Relaxed structures: GaP0.5Sb0.5/AlP on GaAs0.605P0.395(110)

Each layer is strained to the substrate's lattice, and an alloy is one quasirandom cell.

Bulk GaP0.5Sb0.5, strained in its (110) plane (16 Ga, 8 P and 8 Sb atoms), relaxed in r2SCAN+rVV10:
32
Lattice="7.8715 0 0 0 11.132 0 0 0 8.3394" pbc="T T T"
Ga 3.78 0.037 0.874
Ga 0.022 5.438 0.915
Ga 0.116 0.183 1.027
P 1.931 4.066 1.014
P 5.963 4.076 0.985
Ga 3.94 5.283 1.028
P 1.898 9.823 0.964
Sb 5.93 9.771 0.998
Ga 1.951 8.552 2.922
Ga 6.064 2.805 2.953
P 0.061 1.449 3.072
Sb 3.919 1.4 3.107
Ga 1.851 2.924 3.127
Sb 0.044 6.867 3.104
Sb 3.862 6.86 3.067
Ga 5.886 8.386 3.153
Ga 0.024 0.328 5.196
Sb 5.925 4.089 5.228
Ga 3.738 5.441 5.206
Sb 1.927 9.767 5.236
P 1.893 4.056 5.259
Sb 5.961 9.794 5.289
Ga 3.929 0.182 5.424
Ga 0.148 5.583 5.38
P 0.034 1.442 7.327
Ga 1.941 2.808 7.318
Sb 3.905 6.862 7.336
Ga 6.095 8.197 7.308
P 3.889 1.476 7.366
Ga 5.916 2.686 7.431
P 0.087 6.84 7.362
Ga 1.828 8.38 7.453

Bulk AlP, strained in its (110) plane (AlP), relaxed in r2SCAN+rVV10:
{"group": "Imm2", "cell": {"a": 3.822, "b": 3.936, "c": 5.566}, "sites": [["Al", "2a", 0, 0, 0.2519], ["P", "2b", 0, 0.5, 0.4981]]}

A superlattice of the two layers (32 Al, 32 Ga, 48 P and 16 Sb atoms), relaxed in r2SCAN:
128
Lattice="7.8715 0 0 0 11.132 0 0 0 31.9679" pbc="T T T"
Ga 3.8 0.05 0.923
P 5.928 4.139 0.939
Ga 3.934 5.442 0.894
Ga 0.007 5.481 0.898
P 1.928 9.799 0.937
P 1.949 4.131 1.008
Sb 5.926 9.754 1.016
Ga 0.119 0.163 1.077
Ga 6.045 2.858 2.917
Ga 1.959 8.578 2.921
Sb 3.864 6.882 3.042
Sb 3.908 1.45 3.12
P 0.059 1.505 3.065
Ga 1.855 2.993 3.127
Sb 0.055 6.885 3.11
Ga 5.891 8.393 3.18
Ga 0.02 0.381 5.19
Sb 5.936 4.114 5.216
Ga 3.746 5.456 5.183
Sb 1.92 9.812 5.224
P 1.893 4.088 5.271
Sb 5.965 9.836 5.295
Ga 3.928 0.219 5.428
Ga 0.15 5.618 5.389
P 0.031 1.476 7.328
Ga 1.943 2.835 7.326
Sb 3.905 6.902 7.306
Ga 6.092 8.245 7.321
P 3.891 1.5 7.376
Ga 5.913 2.719 7.425
P 0.081 6.881 7.368
Ga 1.826 8.418 7.436
Ga 3.783 0.064 9.231
P 5.955 4.118 9.313
Ga 3.937 5.332 9.348
Ga 0.02 5.471 9.256
P 1.9 9.85 9.298
Ga 0.116 0.211 9.359
P 1.932 4.107 9.351
Sb 5.932 9.794 9.375
Ga 6.058 2.844 11.277
Ga 1.951 8.58 11.256
P 0.06 1.496 11.388
Sb 3.858 6.882 11.41
Sb 3.91 1.446 11.452
Ga 1.845 2.975 11.47
Sb 0.054 6.884 11.459
Ga 5.891 8.394 11.531
Ga 0.014 0.374 13.497
P 1.884 4.092 13.619
Sb 5.933 4.111 13.56
Ga 3.749 5.46 13.556
Sb 1.917 9.809 13.557
Sb 5.968 9.831 13.651
Ga 3.932 0.21 13.757
Ga 0.13 5.634 13.762
P 0.016 1.42 15.647
Ga 1.951 2.798 15.649
P 3.91 1.444 15.737
P 0.041 6.915 15.744
Sb 3.928 6.913 15.668
Ga 5.908 2.716 15.763
Ga 6.064 8.349 15.764
Ga 1.841 8.399 15.757
Al 0.006 0.003 17.589
P 1.946 4.122 17.635
P 5.925 9.764 17.647
Al 3.929 11.103 17.603
P 5.933 4.125 17.674
Al 0.01 5.511 17.651
P 1.947 9.773 17.661
Al 3.936 5.405 17.774
P -0.001 1.36 19.544
P 3.941 1.363 19.537
Al 1.96 2.714 19.541
P -0.001 6.946 19.541
Al 1.965 8.312 19.543
Al 5.908 8.321 19.541
Al 5.916 2.722 19.571
P 3.939 6.945 19.576
P 1.971 4.154 21.442
P 5.903 4.158 21.465
Al 0.002 5.524 21.451
Al 3.936 5.531 21.479
P 1.972 9.715 21.462
P 5.903 9.717 21.459
Al 0.002 11.077 21.454
Al 3.937 11.087 21.452
P 0.002 1.37 23.364
P 3.936 1.373 23.36
Al 1.968 2.743 23.36
Al 5.906 2.741 23.372
P 0.003 6.932 23.364
P 3.935 6.935 23.387
Al 1.969 8.305 23.375
Al 5.905 8.301 23.364
P 1.967 4.144 25.282
P 5.906 4.148 25.287
Al 0.002 5.52 25.275
Al 3.936 5.516 25.287
P 1.968 9.723 25.283
P 5.906 9.725 25.261
Al 0.001 11.094 25.284
Al 3.937 11.091 25.271
P 3.94 1.362 27.188
P 7.869 1.359 27.213
Al 1.968 2.724 27.194
Al 5.905 2.736 27.199
P 3.938 6.944 27.183
P 7.871 6.942 27.177
Al 1.968 8.309 27.192
Al 5.905 8.315 27.165
P 1.97 4.151 29.091
P 5.901 4.159 29.102
Al 0.012 5.506 29.07
Al 3.924 5.518 29.078
P 1.971 9.716 29.114
P 5.902 9.714 29.08
Al 0.004 11.081 29.139
Al 3.933 11.089 29.106
Al 5.912 8.192 30.899
P 0.018 1.411 31.028
P 3.917 1.421 30.979
Al 5.91 2.737 31.011
Al 1.961 2.768 31.023
P 0.029 6.904 30.975
P 3.907 6.907 30.993
Al 1.956 8.313 31.029
